Relaxed crystal structures

La2GaAlN4 (I-4), relaxed in r2SCAN:
{"group": "I-4", "cell": {"a": 5.624, "c": 7.237}, "sites": [["La", "2a", 0, 0, 0], ["La", "2c", 0, 0.5, 0.25], ["Ga", "2b", 0, 0, 0.5], ["Al", "2d", 0, 0.5, 0.75], ["N", "8g", 0.1759, 0.7447, 0.628]]}

La2GaAlN4 (Pbca), relaxed in r2SCAN:
{"group": "Pbca", "cell": {"a": 5.422, "b": 10.699, "c": 15.978}, "sites": [["La", "8c", 0.7561, 0.015, 0.0637], ["La", "8c", 0.8466, 0.2751, 0.1862], ["Al", "8c", 0.2362, 0.0162, 0.1904], ["Ga", "8c", 0.3081, 0.2696, 0.0651], ["N", "8c", 0.653, 0.2963, 0.0371], ["N", "8c", 0.152, 0.4388, 0.0884], ["N", "8c", 0.0984, 0.4678, 0.2897], ["N", "8c", 0.2739, 0.1896, 0.1732]]}

Ac2GaN3 (C2/c), relaxed in r2SCAN:
{"group": "C2/c", "cell": {"a": 5.856, "b": 11.274, "c": 12.384, "beta": 86.93}, "sites": [["Ac", "8f", 0.2399, 0.3961, 0.0745], ["Ac", "8f", 0.239, 0.7056, 0.152], ["Ga", "8f", 0.2321, 0.0006, 0.1644], ["N", "8f", 0.1784, 0.1726, 0.1319], ["N", "8f", 0.28, 0.901, 0.0329], ["N", "4e", 0, 0.502, 0.25], ["N", "4e", 0, 0.9077, 0.25]]}

Ca2GaPN4 (I-4), relaxed in r2SCAN:
{"group": "I-4", "cell": {"a": 5.326, "c": 6.985}, "sites": [["Ca", "2a", 0, 0, 0], ["Ca", "2c", 0, 0.5, 0.25], ["Ga", "2b", 0, 0, 0.5], ["P", "2d", 0, 0.5, 0.75], ["N", "8g", 0.156, 0.72, 0.6296]]}

Ga3AlN4 (I-42m), relaxed in r2SCAN:
{"group": "I-42m", "cell": {"a": 4.466, "c": 8.928}, "sites": [["Al", "2a", 0, 0, 0], ["Ga", "2b", 0, 0, 0.5], ["Ga", "4d", 0, 0.5, 0.25], ["N", "8i", 0.2439, 0.2439, 0.1223]]}

ZnGaAlGeN4 (P21), relaxed in r2SCAN:
{"group": "P2_1", "cell": {"a": 5.454, "b": 5.128, "c": 6.382, "beta": 90.26}, "sites": [["Al", "2a", 0.0824, 0, 0.1253], ["Ga", "2a", 0.0837, 0.0081, 0.6238], ["Zn", "2a", 0.5892, 0.0048, 0.3773], ["Ge", "2a", 0.5811, 0, 0.8753], ["N", "2a", 0.0945, 0.3742, 0.1159], ["N", "2a", 0.0592, 0.3821, 0.6317], ["N", "2a", 0.5804, 0.3973, 0.3592], ["N", "2a", 0.5925, 0.3682, 0.8939]]}

Zn2GaPN4 (Pm), relaxed in r2SCAN:
{"group": "Pm", "cell": {"a": 7.373, "b": 6.265, "c": 7.393, "beta": 92.68}, "sites": [["P", "1a", 0.042, 0, 0.958], ["P", "1a", 0.5395, 0, 0.4616], ["P", "1b", 0.4669, 0.5, 0.0342], ["P", "1b", 0.9696, 0.5, 0.5328], ["Zn", "1b", 0.0497, 0.5, 0.9564], ["Zn", "1b", 0.5505, 0.5, 0.4398], ["Zn", "1a", 0.4544, 0, 0.0527], ["Zn", "1a", 0.9586, 0, 0.5348], ["Zn", "2c", 0.7939, 0.2473, 0.2105], ["Zn", "2c", 0.2154, 0.2532, 0.2837], ["Ga", "2c", 0.2922, 0.2488, 0.7078], ["Ga", "2c", 0.7173, 0.2507, 0.784], ["N", "1a", 0.195, 0, 0.1212], ["N", "1a", 0.6994, 0, 0.6331], ["N", "1a", 0.1437, 0, 0.7569], ["N", "1a", 0.6308, 0, 0.2666], ["N", "2c", 0.9118, 0.216, 0.9653], ["N", "2c", 0.4148, 0.2177, 0.4857], ["N", "1b", 0.6318, 0.5, 0.1855], ["N", "1b", 0.1409, 0.5, 0.6936], ["N", "1b", 0.2694, 0.5, 0.1209], ["N", "1b", 0.7689, 0.5, 0.6364], ["N", "2c", 0.4853, 0.283, 0.8981], ["N", "2c", 0.9832, 0.2833, 0.4136]]}

Zn2GaPN4 (P21), relaxed in r2SCAN:
{"group": "P2_1", "cell": {"a": 5.332, "b": 5.085, "c": 6.29, "beta": 89.98}, "sites": [["P", "2a", 0.3233, 0, 0.249], ["Zn", "2a", 0.3452, -0.0009, 0.7403], ["Zn", "2a", 0.8283, 0.0001, 0.4985], ["Ga", "2a", 0.8228, -0.0021, 0.002], ["N", "2a", 0.3123, 0.3241, 0.2403], ["N", "2a", 0.6177, 0.8971, 0.24], ["N", "2a", 0.1713, 0.8824, 0.0316], ["N", "2a", 0.1877, 0.8924, 0.4637]]}
